Relaxed point defects in Zn3Cd2Se3S2 (Cmc21)

Each is one defect in a periodic cell, named by the atoms that it adds and removes. Nearby atoms may have rearranged, and its site needn't be the most stable one. Unless it was free, the lattice is the bulk crystal's, which may come from another functional.

Cd in place of one S atom (Cd13S11Se18Zn18, charge -3, atomic moments summing to 0.5 μB), relaxed in r2SCAN:
60
Lattice="0 7.0286 -6.6466 -10.1528 3.5143 0 0 7.0286 13.2932" pbc="T T T"
Se -1.876 5.797 -4.214
Se -8.331 9.317 -4.176
S -3.748 9.028 -3.936
Zn -0.019 4.531 -3.278
Zn -1.842 8.027 -3.25
Cd -6.054 8.237 -3.33
Zn -8.434 11.575 -3.109
Se -8.209 4.673 -0.893
S -3.931 5.018 -0.856
Se -10.14 8.101 -0.807
Se -1.889 8.142 -0.783
S -6.227 8.613 -0.843
Se -8.295 11.688 -0.682
Zn -0.077 2.216 -0.024
Zn -1.968 5.812 0.013
Zn -8.229 9.388 0.079
Zn -0.026 9.425 0.126
Cd -6.105 6.287 0.166
Cd -4.022 9.394 0.169
Cd -4.961 3.283 0.748
Se -0.026 2.382 2.487
Cd -6.131 5.072 2.523
Se -1.883 5.895 2.489
Se -8.161 9.455 2.518
S -6.186 12.807 2.536
Se -10.13 12.944 2.575
S -3.903 9.272 2.696
Cd -6.052 7.786 2.853
Zn -10.082 8.216 3.349
Zn -1.966 8.195 3.344
Zn -8.045 11.779 3.346
Cd -4.146 11.687 3.436
Zn -10.119 15.267 3.361
Cd -3.779 4.39 3.68
Cd -5.984 5.891 5.204
Se -1.935 8.142 5.815
Se -10.101 8.19 5.843
S -6.177 8.392 5.78
Se -8.185 11.68 5.824
Se -0.028 11.691 5.819
S -3.941 11.824 6.004
S -6.199 15.444 6.032
S -3.803 4.787 6.223
Zn -8.056 9.318 6.642
Zn -10.15 12.879 6.648
Zn -1.992 12.992 6.6
Zn -8.223 16.431 6.633
Cd -4.11 9.359 6.745
Zn -1.882 5.883 6.773
Cd -6.075 13.006 6.751
Se -0.034 9.304 9.117
Se -8.151 9.394 9.114
Se -1.93 5.925 9.224
S -3.942 9.229 9.281
S -6.234 12.793 9.285
Zn -8.183 11.685 9.971
Cd -4.055 11.65 9.99
Cd -6.06 8.078 10.138
Zn -1.995 8.199 10.136
Se -2.159 8.266 12.546

Cd in place of one Se atom (Cd13S12Se17Zn18, charge +4), relaxed in r2SCAN:
60
Lattice="0 7.0286 -6.6466 -10.1528 3.5143 0 0 7.0286 13.2932" pbc="T T T"
Se -1.941 5.891 -4.169
S -3.84 9.261 -4.022
Se -8.131 9.402 -4.039
Zn -0.02 4.674 -3.395
Zn -1.923 8.151 -3.36
Cd -5.914 8.04 -3.288
Zn -8.074 9.26 -1.14
Se -1.945 8.153 -0.853
Se -8.232 4.568 -0.831
Se -0.056 4.626 -0.811
Se -8.18 11.699 -0.773
S -4.073 4.724 -0.692
S -6.117 8.279 -0.712
Zn -2.211 5.785 -0.142
Zn -0.066 9.575 -0.077
Zn -0.005 2.238 -0.018
Cd -4.05 2.31 0.085
Cd -6.189 5.874 0.075
Cd -4.058 9.491 0.127
Cd -9.993 10.461 0.925
Se -1.885 5.977 2.442
Se -10.109 5.87 2.461
Se -10.136 12.898 2.456
S -6.214 5.768 2.638
S -3.886 9.314 2.64
S -6.132 12.764 2.72
Zn -8.154 4.706 3.316
Zn -10.131 15.384 3.412
Zn -0.457 4.392 3.524
Cd -4.159 4.539 3.45
Zn -1.98 8.292 3.468
Cd -3.982 11.686 3.582
Zn -8.114 12.284 3.607
Cd -5.639 7.929 3.671
Se -0.004 4.777 5.814
Se -10.141 15.164 5.845
S -3.934 4.836 5.942
Se -1.955 8.17 5.856
Se -8.22 11.675 5.868
S -6.191 8.305 6.029
S -6.227 15.31 6.039
S -3.944 11.819 6.063
Zn -2.024 5.907 6.721
Zn -8.108 9.394 6.691
Zn -0.015 9.373 6.737
Zn -1.967 12.859 6.663
Zn -8.173 16.345 6.691
Cd -6.083 12.922 6.822
Cd -6.013 5.932 6.881
Cd -4.038 9.442 6.863
Se -1.94 5.897 9.141
Se -8.174 9.401 9.122
Se -10.138 12.908 9.179
S -6.204 12.699 9.332
S -3.918 9.21 9.353
Zn -1.952 8.197 10.008
Zn -8.177 11.698 10.002
Cd -4.041 11.614 10.051
Cd -6.063 8.192 10.162
Se -1.944 8.112 12.45

Cd in place of one Se atom (Cd13S12Se17Zn18, charge -2), loosely relaxed in r2SCAN:
60
Lattice="0 7.0286 -6.6466 -10.1528 3.5143 0 0 7.0286 13.2932" pbc="T T T"
Se -2.011 5.959 -4.266
Se -8.228 9.381 -4.234
S -3.901 9.307 -3.995
Zn -0.094 4.69 -3.463
Cd -6.061 8.2 -3.26
Zn -1.975 8.208 -3.301
Cd -4.022 4.718 -3.127
Se -0.168 4.576 -1.06
Se -8.247 11.702 -1.007
Se -8.216 4.659 -0.884
Se -1.961 8.171 -0.842
S -6.237 8.333 -0.772
S -3.954 4.861 -0.615
Zn -8.343 9.282 -0.173
Zn -0.033 2.353 -0.074
Cd -4.04 2.444 0.129
Zn -1.943 5.876 0.071
Cd -6.134 5.984 0.127
Cd -4.113 9.396 0.145
Zn -10.141 12.883 0.068
Cd -8.547 9.691 2.232
Se -0.027 2.279 2.388
Se -1.654 5.923 2.478
Se -0.114 9.532 2.515
S -6.071 5.652 2.622
S -4.204 9.151 2.687
S -6.22 12.905 2.665
Zn -8.111 4.686 3.197
Zn -2.098 8.209 3.229
Zn -0.11 11.812 3.297
Cd -3.82 4.736 3.382
Cd -4.163 11.592 3.369
Zn -8.173 11.789 3.428
Cd -6.613 8.079 3.541
Zn -9.219 7.646 3.676
Se -1.985 8.152 5.738
Se -0.031 11.689 5.784
Se -0.017 4.665 5.906
Se -8.198 11.72 5.91
S -3.989 11.832 5.917
S -3.985 4.785 5.956
S -6.191 15.383 5.978
S -6.187 8.335 6.103
Zn -2.046 5.867 6.643
Zn -0.04 9.351 6.62
Zn -2.032 12.874 6.578
Zn -8.19 16.407 6.61
Zn -8.175 9.382 6.707
Cd -6.176 5.876 6.757
Cd -4.033 9.441 6.77
Cd -6.098 12.969 6.794
Se -2.074 5.974 9.107
Se -0.039 9.399 9.074
Se -8.257 9.475 9.167
S -3.945 9.376 9.313
S -6.184 12.797 9.323
Zn -8.18 11.784 9.948
Zn -2.026 8.264 9.958
Cd -6.088 8.246 10.072
Se -1.989 8.144 12.402

Cd in place of one Se atom (Cd13S12Se17Zn18, charge -4), loosely relaxed in r2SCAN:
60
Lattice="0 7.0286 -6.6466 -10.1528 3.5143 0 0 7.0286 13.2932" pbc="T T T"
Se -1.977 5.917 -4.23
Se -8.26 9.418 -4.203
S -3.916 9.257 -4.037
Zn -0.06 4.688 -3.296
Cd -6.095 8.207 -3.292
Zn -1.978 8.194 -3.309
Se -8.221 4.647 -0.862
Se -1.94 8.126 -0.859
Se -10.145 8.163 -0.883
Se -8.218 11.638 -0.938
S -6.124 8.295 -0.808
S -3.975 4.803 -0.697
Zn -0.027 2.384 -0.01
Zn -1.977 5.826 0.03
Cd -4.04 2.41 0.103
Cd -6.11 5.962 0.165
Cd -4.044 9.393 0.193
Zn -10.125 12.787 0.151
Zn -7.953 9.323 0.341
Cd -9.403 10.045 2.327
Se -0.072 2.31 2.437
Se -2.085 5.925 2.444
S -6.244 5.798 2.645
Se -10.097 12.964 2.578
S -6.075 12.975 2.586
S -3.981 9.227 2.685
Cd -6.905 8.565 2.905
Zn -1.988 8.265 3.206
Zn -8.182 4.745 3.271
Zn -0.071 11.75 3.259
Cd -4.151 4.68 3.415
Zn -7.307 11.123 3.388
Cd -4.067 11.62 3.358
Zn -9.353 7.881 3.698
Se -1.971 8.148 5.751
Se -8.209 11.638 5.795
Se -0.019 11.673 5.777
S -6.245 8.34 5.875
S -3.964 11.831 5.944
Se -0.06 4.576 6.047
S -3.987 4.778 5.976
S -6.217 15.349 6.001
Zn -2.042 5.856 6.638
Zn -10.15 12.836 6.599
Zn -1.997 12.863 6.607
Zn -8.217 16.397 6.645
Cd -6.177 5.971 6.667
Zn -8.164 9.335 6.674
Cd -4.134 9.367 6.686
Cd -6.154 12.886 6.743
Se -1.999 6.009 9.111
Se -0.014 9.432 9.087
Se -8.228 9.482 9.155
S -3.936 9.359 9.265
S -6.224 12.796 9.284
Zn -2 8.28 9.955
Zn -8.198 11.765 9.974
Cd -6.089 8.27 10.096
Cd -4.063 11.738 10.083
Se -1.957 8.143 12.408

Cd in place of one Se atom (Cd13S12Se17Zn18, charge +3, atomic moments summing to 0.5 μB), relaxed in r2SCAN:
60
Lattice="0 7.0286 -6.6466 -10.1528 3.5143 0 0 7.0286 13.2932" pbc="T T T"
Se -1.941 5.901 -4.186
Se -8.184 9.424 -4.154
S -3.905 9.247 -4.022
Zn -0.005 4.687 -3.386
Zn -1.965 8.167 -3.352
Cd -6.047 8.116 -3.268
Se -8.221 4.589 -0.87
Se -0.05 4.599 -0.858
Se -1.954 8.138 -0.877
Se -8.206 11.681 -0.83
S -3.975 4.763 -0.664
S -6.142 8.278 -0.686
Zn -8.131 9.271 -0.608
Zn -2.053 5.832 -0.094
Zn -0.058 9.401 -0.062
Zn -0.009 2.252 -0.047
Cd -4.056 2.34 0.081
Cd -6.138 5.847 0.054
Cd -4.031 9.46 0.08
Cd -9.444 10.241 1.722
Se -10.136 5.87 2.436
Se -1.93 5.978 2.436
Se -0.005 9.442 2.455
S -6.225 5.758 2.619
S -3.912 9.329 2.618
S -6.153 12.786 2.661
Zn -8.176 4.686 3.305
Cd -4.139 4.555 3.427
Zn -1.993 8.304 3.419
Zn -10.15 15.401 3.385
Zn -0.418 4.416 3.497
Cd -4.009 11.706 3.541
Cd -5.685 7.94 3.623
Zn -8.117 12.243 3.571
Se -0.02 4.674 5.823
Se -1.961 8.157 5.82
Se -8.216 11.666 5.848
Se -10.15 15.174 5.813
S -3.95 4.828 5.934
S -6.202 8.318 5.999
S -3.952 11.822 6.031
S -6.223 15.319 5.992
Zn -2.015 5.877 6.676
Zn -8.165 9.361 6.65
Zn -0.026 9.374 6.693
Zn -1.972 12.861 6.655
Zn -8.175 16.366 6.661
Cd -6.071 5.912 6.795
Cd -4.042 9.441 6.837
Cd -6.084 12.939 6.816
Se -1.96 5.919 9.109
Se -8.189 9.424 9.091
Se -0.001 9.403 9.139
S -3.931 9.253 9.335
S -6.197 12.743 9.328
Zn -1.97 8.215 9.989
Zn -8.176 11.727 9.969
Cd -6.077 8.205 10.118
Cd -4.032 11.66 10.087
Se -1.957 8.112 12.431

Cd in place of one Se atom (Cd13S12Se17Zn18, charge -1, atomic moments summing to 0.5 μB), relaxed in r2SCAN:
60
Lattice="0 7.0286 -6.6466 -10.1528 3.5143 0 0 7.0286 13.2932" pbc="T T T"
Se -1.989 5.938 -4.234
Se -8.222 9.371 -4.226
S -3.904 9.291 -3.998
Zn -0.069 4.686 -3.41
Cd -6.065 8.189 -3.253
Zn -1.974 8.201 -3.302
Se -0.081 4.637 -0.976
Se -8.227 11.769 -1.018
Se -8.212 4.65 -0.877
Se -1.968 8.167 -0.842
S -6.233 8.335 -0.739
S -3.944 4.842 -0.646
Zn -8.242 9.426 -0.229
Zn -0.01 2.369 -0.06
Cd -4.048 2.427 0.121
Cd -6.12 5.948 0.108
Zn -1.966 5.877 0.07
Zn -0.011 9.362 0.06
Cd -4.099 9.409 0.16
Cd -8.659 9.68 2.241
Se -0.014 2.293 2.406
Se -1.66 5.928 2.481
Se -0.158 9.541 2.507
S -6.069 5.637 2.608
S -6.239 12.86 2.649
S -4.228 9.158 2.692
Zn -8.107 4.666 3.167
Zn -2.143 8.195 3.246
Zn -0.087 11.832 3.311
Cd -3.819 4.71 3.385
Cd -4.146 11.589 3.407
Zn -8.254 11.916 3.35
Cd -6.601 8.045 3.495
Zn -9.202 7.616 3.751
Se -1.989 8.154 5.741
Se -8.216 11.686 5.82
Se -0.024 11.68 5.787
Se -0.027 4.659 5.928
S -3.975 11.844 5.943
S -3.976 4.786 5.954
S -6.2 15.368 5.975
S -6.191 8.354 6.063
Zn -2.054 5.879 6.648
Zn -0.035 9.343 6.617
Zn -2.005 12.882 6.606
Zn -8.191 16.397 6.613
Cd -6.134 5.911 6.745
Zn -8.18 9.369 6.704
Cd -4.036 9.445 6.774
Cd -6.123 12.949 6.761
Se -2.069 5.958 9.114
Se -0.041 9.4 9.082
Se -8.245 9.48 9.156
S -3.96 9.338 9.315
S -6.202 12.795 9.299
Zn -2.024 8.247 9.971
Zn -8.186 11.783 9.961
Cd -6.105 8.221 10.077
Cd -4.046 11.726 10.127
Se -1.966 8.158 12.42

Cd in place of one Se atom (Cd13S12Se17Zn18, charge -3, atomic moments summing to 0.5 μB), relaxed in r2SCAN:
60
Lattice="0 7.0286 -6.6466 -10.1528 3.5143 0 0 7.0286 13.2932" pbc="T T T"
Se -2.011 5.939 -4.246
Se -8.239 9.434 -4.219
S -3.969 9.313 -3.993
Zn -0.073 4.702 -3.411
Zn -2.034 8.213 -3.308
Cd -6.115 8.204 -3.218
Se -0.092 4.617 -0.993
Se -8.258 11.769 -1.046
Se -8.228 4.649 -0.861
Se -1.975 8.143 -0.856
S -6.26 8.377 -0.715
S -3.996 4.837 -0.649
Zn -0.054 2.359 -0.057
Zn -8.259 9.46 -0.086
Cd -4.067 2.422 0.13
Zn -1.987 5.851 0.051
Zn -0.022 9.331 0.128
Cd -6.148 5.999 0.154
Cd -4.085 9.411 0.18
Cd -9.071 9.885 2.215
Se -0.108 2.29 2.388
Se -1.864 5.875 2.469
Se -10.059 12.869 2.549
S -6.221 5.897 2.65
S -6.033 12.967 2.599
S -4.003 9.169 2.677
Zn -8.169 4.776 3.167
Zn -1.976 8.216 3.187
Zn -0.056 11.66 3.267
Cd -4.069 4.779 3.356
Cd -6.802 8.541 3.437
Cd -4.033 11.578 3.363
Zn -7.223 11.171 3.479
Zn -9.375 7.777 3.662
Se -1.972 8.139 5.739
Se -8.202 11.625 5.818
Se -0.033 11.664 5.777
S -3.98 4.78 5.938
S -3.985 11.826 5.935
Se -0.063 4.616 6
S -6.217 15.343 5.992
S -6.221 8.318 6.06
Zn -2.05 5.86 6.649
Zn -0.006 9.319 6.582
Zn -2.022 12.861 6.593
Zn -8.212 16.384 6.627
Cd -6.157 5.888 6.695
Zn -8.187 9.338 6.737
Cd -4.067 9.399 6.723
Cd -6.151 12.901 6.776
Se -1.968 5.956 9.116
Se -0.01 9.419 9.061
Se -8.246 9.462 9.194
S -3.916 9.351 9.286
S -6.216 12.802 9.319
Zn -1.983 8.247 9.947
Zn -8.196 11.765 9.976
Cd -6.078 8.275 10.088
Cd -4.053 11.724 10.126
Se -1.997 8.139 12.398

Zn in place of one S atom (Cd12S11Se18Zn19, charge +2), relaxed in r2SCAN:
60
Lattice="0 7.0286 -6.6466 -10.1528 3.5143 0 0 7.0286 13.2932" pbc="T T T"
Se -1.929 5.957 -4.184
Se -8.217 9.401 -4.21
S -3.972 9.346 -4.004
Zn -0.027 4.665 -3.334
Zn -2.038 8.244 -3.334
Cd -6.085 8.214 -3.212
Zn -8.731 11.472 -3.218
Se -8.264 4.6 -0.853
Se -10.133 8.163 -0.861
Se -1.901 8.158 -0.883
Se -8.133 11.676 -0.851
S -3.88 4.759 -0.685
S -6.158 8.34 -0.651
Cd -6.072 5.866 -0.522
Zn -0.043 2.336 -0.037
Zn -1.947 5.87 -0.032
Zn -8.161 9.297 0.006
Zn -0.001 9.396 0.03
Cd -4.048 2.341 0.091
Cd -3.98 9.411 0.13
Se -0.071 2.464 2.443
Se -1.884 5.986 2.424
Se -8.181 9.415 2.455
Se -10.111 12.945 2.473
S -3.889 9.288 2.653
S -6.194 12.763 2.8
Zn -1.923 8.258 3.349
Zn -10.144 15.26 3.331
Cd -3.87 4.695 3.439
Zn -10.138 8.267 3.375
Cd -6.028 8.281 3.425
Zn -8.187 11.716 3.377
Cd -3.989 11.691 3.517
Zn -6.354 5.659 4.015
Se -0.005 4.65 5.816
Se -1.949 8.133 5.786
Se -8.201 11.634 5.819
Se -0.018 11.644 5.794
S -3.975 4.806 5.99
S -6.217 8.275 5.981
S -3.959 11.812 6.04
S -6.221 15.316 6.038
Zn -0.001 9.338 6.644
Zn -8.209 16.347 6.605
Zn -1.978 5.86 6.666
Zn -8.186 9.352 6.681
Zn -1.973 12.854 6.653
Cd -4.035 9.394 6.778
Cd -6.118 12.9 6.827
Cd -6.006 5.975 7.008
Se -1.936 5.915 9.11
Se -8.195 9.428 9.125
Se -0.016 9.412 9.108
S -3.956 9.224 9.307
S -6.196 12.797 9.401
Zn -1.974 8.206 9.972
Cd -3.987 11.633 10.026
Zn -8.207 11.725 9.953
Cd -6.114 8.182 10.156
Se -1.954 8.118 12.428

Zn in place of one S atom (Cd12S11Se18Zn19, charge +4), relaxed in r2SCAN:
60
Lattice="0 7.0286 -6.6466 -10.1528 3.5143 0 0 7.0286 13.2932" pbc="T T T"
Se -1.958 5.893 -4.271
Se -8.24 9.403 -4.27
S -4.028 9.252 -4.061
Zn -0.031 4.663 -3.384
Zn -2.07 8.173 -3.413
Cd -6.166 8.184 -3.229
Zn -8.746 11.459 -3.244
Se -8.311 4.576 -0.9
Se -0.036 4.632 -0.918
Se -2.002 8.14 -0.942
Se -8.236 11.613 -0.905
S -3.937 4.723 -0.742
S -6.218 8.31 -0.686
Cd -6.123 5.841 -0.561
Zn -0.062 2.336 -0.076
Zn -2.004 5.841 -0.104
Zn -8.218 9.275 -0.069
Cd -4.109 2.322 0.038
Zn -0.064 9.296 -0.03
Cd -4.073 9.393 0.086
Se -0.105 2.42 2.391
Se -1.921 5.958 2.375
Se -8.212 9.395 2.394
Se -0.034 9.393 2.418
S -6.203 12.772 2.356
S -3.929 9.24 2.617
Zn -8.241 11.699 3.233
Zn -0.004 4.704 3.274
Zn -1.971 8.199 3.332
Zn -10.073 15.158 3.321
Cd -4.054 11.631 3.408
Cd -3.592 4.434 3.561
Cd -6.095 8.606 3.605
Se -10.115 8.071 5.722
Se -8.201 11.576 5.68
Se -0.054 11.601 5.741
Se -2.009 8.106 5.781
S -4.039 11.979 5.887
S -6.276 15.306 5.941
S -4.111 4.865 5.991
S -6.176 8.097 6.045
Zn -1.853 5.755 6.542
Zn -6.34 5.753 6.561
Zn -8.17 9.3 6.611
Cd -4.03 9.662 6.631
Zn -10.144 12.806 6.585
Zn -1.977 12.873 6.574
Zn -8.251 16.337 6.562
Cd -6.241 12.936 6.798
Cd -4.12 6.977 7.839
Se -8.273 9.442 9.038
Se -0.016 9.412 9.036
Se -1.935 5.91 9.052
S -4 9.188 9.217
S -6.248 12.767 9.329
Zn -8.245 11.724 9.939
Zn -1.919 8.257 9.978
Cd -4.043 11.706 10.001
Cd -6.272 8.149 10.098
Se -1.985 8.131 12.386

Zn in place of one S atom (Cd12S11Se18Zn19, charge -2), relaxed in r2SCAN:
60
Lattice="0 7.0286 -6.6466 -10.1528 3.5143 0 0 7.0286 13.2932" pbc="T T T"
Se -1.986 5.993 -4.201
Se -8.32 9.422 -4.187
S -4.125 9.511 -3.95
Zn -0.063 4.695 -3.323
Zn -2.257 8.327 -3.324
Zn -8.537 11.743 -3.253
Cd -6.173 8.265 -3.142
S -3.698 4.675 -0.872
Se -10.053 8.096 -0.859
Se -1.974 8.143 -0.878
Se -8.155 4.65 -0.849
Se -8.268 11.495 -0.756
S -6.154 8.11 -0.622
Zn -1.852 5.83 -0.061
Zn -10.146 5.784 -0.002
Zn -0.005 9.304 0.021
Zn -8.061 9.207 0.134
Cd -4.108 9.424 0.079
Cd -4.057 2.388 0.18
Cd -5.745 5.578 0.366
Se -0.297 2.414 2.44
Se -1.685 6.01 2.386
Se -10.047 12.963 2.484
Se -7.94 9.252 2.591
S -3.841 9.379 2.623
S -6.189 12.763 2.598
Zn -6.673 5.805 2.692
Cd -4.164 5.334 3.037
Zn -1.905 8.287 3.246
Zn -10.006 8.182 3.319
Zn -8.106 11.602 3.261
Zn -0.005 11.755 3.329
Cd -4.031 11.734 3.435
Cd -5.61 7.832 3.782
Se -1.949 8.112 5.737
S -3.962 4.751 5.806
Se -10.149 8.118 5.807
Se -8.216 11.64 5.755
Se -0.011 11.658 5.795
S -6.217 15.343 5.947
S -3.964 11.833 5.987
S -6.214 8.357 6.244
Cd -6.11 5.832 6.631
Zn -2.048 5.771 6.575
Zn -0.016 9.331 6.613
Zn -1.975 12.87 6.648
Zn -8.189 16.426 6.642
Zn -8.231 9.37 6.692
Cd -3.997 9.414 6.778
Cd -6.144 12.941 6.763
Se -1.933 5.936 9.057
Se -0.044 9.422 9.087
Se -8.235 9.493 9.152
S -3.95 9.248 9.307
S -6.253 12.85 9.293
Cd -4.086 11.698 9.949
Cd -6.136 8.142 10.033
Zn -1.978 8.211 9.976
Zn -8.215 11.783 10.027
Se -1.968 8.113 12.421

Zn in place of one S atom (Cd12S11Se18Zn19, charge -4), relaxed in r2SCAN:
60
Lattice="0 7.0286 -6.6466 -10.1528 3.5143 0 0 7.0286 13.2932" pbc="T T T"
Se -1.906 5.842 -4.251
Se -8.379 9.36 -4.195
S -3.801 9.217 -3.858
Cd -6.093 8.324 -3.408
Zn -0.018 4.56 -3.329
Zn -1.945 8.099 -3.295
Se -8.234 4.652 -0.926
S -3.856 4.999 -0.908
S -6.213 8.61 -0.902
Se -10.098 8.109 -0.843
Se -1.879 8.149 -0.81
Se -8.272 11.671 -0.707
Zn -0.07 2.233 -0.029
Zn -1.916 5.815 -0.014
Zn -8.168 9.353 0.1
Zn -0.007 9.405 0.083
Cd -4.038 9.334 0.16
Cd -6.046 6.347 0.272
Cd -4.922 3.322 0.711
Zn -6.278 4.851 2.274
Se -0.109 2.398 2.461
Se -1.799 5.914 2.45
Se -7.972 9.319 2.54
Se -10.1 12.942 2.542
S -3.947 9.226 2.695
S -6.179 12.805 2.674
Cd -5.828 7.225 3.104
Zn -10.023 8.225 3.261
Zn -1.969 8.198 3.253
Zn -8.117 11.624 3.288
Zn -10.097 15.257 3.343
Zn -8.214 4.932 3.449
Cd -4.029 11.615 3.395
Cd -4.116 4.833 3.6
Se -1.938 8.127 5.757
Se -10.122 8.179 5.797
S -6.196 8.242 5.805
Se -8.185 11.66 5.781
Se -0.031 11.673 5.79
S -3.96 11.817 5.963
S -6.203 15.43 6.012
S -3.854 4.765 6.213
Zn -8.083 9.307 6.585
Zn -0.012 9.346 6.623
Zn -1.993 12.989 6.58
Cd -6.08 5.889 6.731
Zn -1.913 5.86 6.715
Cd -4.116 9.356 6.664
Cd -6.091 13.01 6.741
Zn -8.226 16.437 6.66
Se -0.057 9.31 9.084
Se -8.154 9.407 9.063
Se -1.9 5.935 9.177
S -3.947 9.229 9.214
S -6.242 12.815 9.262
Zn -8.195 11.71 9.964
Cd -4.057 11.671 9.955
Zn -2.001 8.207 10.112
Cd -6.064 8.183 10.153
Se -2.166 8.26 12.514

Zn in place of one S atom (Cd12S11Se18Zn19, charge +1, atomic moments summing to 0.5 μB), relaxed in r2SCAN:
60
Lattice="0 7.0286 -6.6466 -10.1528 3.5143 0 0 7.0286 13.2932" pbc="T T T"
Se -1.904 5.883 -4.168
Se -8.182 9.422 -4.165
S -3.922 9.12 -3.999
Zn -1.968 8.146 -3.28
Zn -10.144 8.168 -3.304
Zn -8.622 11.539 -3.162
Cd -6.091 8.162 -3.126
Se -8.203 4.621 -0.801
Se -1.922 8.138 -0.829
Se -10.128 8.15 -0.834
Se -8.166 11.678 -0.828
S -3.885 4.758 -0.627
S -6.175 8.328 -0.583
Cd -6.043 5.881 -0.124
Zn -0.011 2.327 -0.001
Zn -1.928 5.853 0.041
Zn -8.179 9.352 0.028
Zn -10.151 12.89 0.047
Cd -4.042 2.322 0.122
Cd -3.991 9.442 0.184
Se -0.057 2.447 2.478
Se -1.956 5.936 2.489
Se -8.293 9.543 2.46
Se -0.031 9.457 2.501
S -3.967 9.276 2.707
S -6.196 12.793 2.654
Zn -6.211 5.731 2.835
Zn -0.011 11.762 3.348
Cd -3.97 4.487 3.389
Zn -0.006 4.765 3.39
Zn -1.988 8.234 3.369
Cd -6.215 8.304 3.44
Zn -8.187 11.824 3.354
Cd -4.043 11.701 3.48
Se -1.941 8.141 5.816
Se -10.138 8.161 5.834
Se -8.194 11.66 5.807
Se -10.149 15.174 5.821
S -3.926 4.786 5.944
S -6.199 8.348 5.994
S -3.953 11.839 6.016
S -6.211 15.321 6.003
Zn -8.178 16.356 6.646
Zn -1.973 5.844 6.66
Zn -8.174 9.371 6.693
Zn -10.143 12.857 6.666
Zn -1.97 12.857 6.661
Cd -6.021 5.954 6.778
Cd -4.03 9.425 6.789
Cd -6.111 12.917 6.824
Se -1.954 5.929 9.118
Se -8.207 9.438 9.149
Se -10.138 12.914 9.139
S -3.943 9.263 9.327
S -6.194 12.783 9.379
Zn -1.974 8.217 9.98
Zn -8.17 11.726 9.995
Cd -6.101 8.165 10.107
Cd -4.016 11.665 10.102
Se -1.926 8.123 12.441

Zn in place of one S atom (Cd12S11Se18Zn19, charge +3, atomic moments summing to 0.6 μB), relaxed in r2SCAN:
60
Lattice="0 7.0286 -6.6466 -10.1528 3.5143 0 0 7.0286 13.2932" pbc="T T T"
Se -1.94 5.896 -4.277
Se -8.234 9.421 -4.262
S -4.011 9.198 -4.115
Zn -0.023 4.652 -3.399
Zn -2.045 8.166 -3.417
Cd -6.159 8.195 -3.236
Zn -8.733 11.473 -3.21
Se -8.312 4.565 -0.908
Se -0.03 4.62 -0.93
Se -1.975 8.127 -0.95
Se -8.195 11.654 -0.885
S -3.941 4.752 -0.684
S -6.226 8.32 -0.693
Cd -6.138 5.855 -0.56
Zn -0.061 2.325 -0.074
Zn -1.979 5.843 -0.085
Zn -8.226 9.302 -0.079
Cd -4.109 2.312 -0.014
Zn -0.052 9.315 -0.024
Cd -4.056 9.398 0.056
Se -0.09 2.423 2.395
Se -1.935 5.959 2.38
Se -8.257 9.386 2.371
Se -0.039 9.39 2.422
S -6.293 12.708 2.419
S -3.933 9.26 2.591
Zn -0.021 4.71 3.29
Zn -1.981 8.215 3.329
Zn -8.26 11.684 3.257
Zn -10.052 15.161 3.33
Cd -4.057 11.669 3.38
Cd -3.599 4.383 3.524
Cd -6.116 8.64 3.555
Se -0.027 4.574 5.731
Se -8.215 11.579 5.704
Se -1.99 8.126 5.76
Se -0.038 11.601 5.758
S -4.112 4.821 5.926
S -4.028 11.918 5.89
S -6.277 15.288 5.923
S -6.26 8.134 5.976
Zn -6.267 5.806 6.614
Zn -1.934 5.777 6.561
Zn -8.219 9.298 6.597
Zn -10.148 12.807 6.586
Zn -1.985 12.85 6.563
Zn -8.239 16.327 6.566
Cd -4.087 9.58 6.657
Cd -6.214 12.911 6.786
Cd -4.121 6.991 7.911
Se -8.228 9.425 9.039
Se -0.014 9.4 9.041
Se -1.861 5.88 9.089
S -3.977 9.307 9.297
S -6.248 12.784 9.33
Zn -8.237 11.707 9.92
Zn -1.943 8.248 9.959
Cd -6.208 8.12 10.061
Cd -4.031 11.751 10.051
Se -1.975 8.115 12.38

Zn in place of one S atom (Cd12S11Se18Zn19, charge -1, atomic moments summing to 0.5 μB), relaxed in r2SCAN:
60
Lattice="0 7.0286 -6.6466 -10.1528 3.5143 0 0 7.0286 13.2932" pbc="T T T"
Se -2.016 6.022 -4.184
Se -8.337 9.378 -4.229
S -4.079 9.622 -3.919
Zn -0.097 4.707 -3.315
Cd -6.135 8.283 -3.268
Zn -2.2 8.371 -3.33
Zn -8.464 11.653 -3.307
Se -8.312 4.58 -0.962
Se -1.948 8.136 -0.883
S -3.898 4.801 -0.757
Se -10.122 8.13 -0.849
Se -8.236 11.567 -0.815
S -6.198 8.282 -0.742
Zn -0.05 2.296 -0.016
Cd -6.133 5.827 0.021
Zn -1.946 5.83 -0.03
Zn -10.144 12.843 0.009
Zn -8.126 9.283 0.102
Cd -4.071 9.347 0.107
Cd -4.097 2.462 0.196
Se -0.183 2.408 2.449
Se -1.737 5.967 2.419
Zn -6.511 5.621 2.498
Se -9.996 12.92 2.476
Se -7.888 9.205 2.556
S -3.792 9.347 2.633
S -6.174 12.76 2.676
Zn -9.99 8.211 3.302
Zn -1.846 8.259 3.26
Zn -8.071 11.552 3.304
Zn -10.095 15.24 3.324
Cd -3.996 11.715 3.44
Cd -4.069 5.264 3.526
Cd -5.516 7.751 3.657
Se -1.953 8.095 5.746
Se -10.135 8.129 5.793
Se -8.218 11.629 5.777
Se -0.049 11.643 5.785
S -3.965 11.808 5.99
S -6.223 15.349 5.99
S -3.92 4.744 6.066
S -6.191 8.292 6.082
Zn -8.179 9.335 6.647
Zn -0.035 9.326 6.612
Zn -8.232 16.375 6.608
Zn -1.962 5.804 6.668
Zn -2.006 12.882 6.656
Cd -6.111 5.84 6.761
Cd -4.019 9.388 6.778
Cd -6.13 12.922 6.755
Se -1.882 5.934 9.124
Se -0.074 9.441 9.08
Se -8.185 9.461 9.101
S -3.953 9.258 9.309
S -6.24 12.847 9.295
Zn -8.234 11.776 9.913
Zn -1.985 8.218 10
Cd -4.078 11.691 10.021
Cd -6.112 8.152 10.09
Se -2.035 8.149 12.451
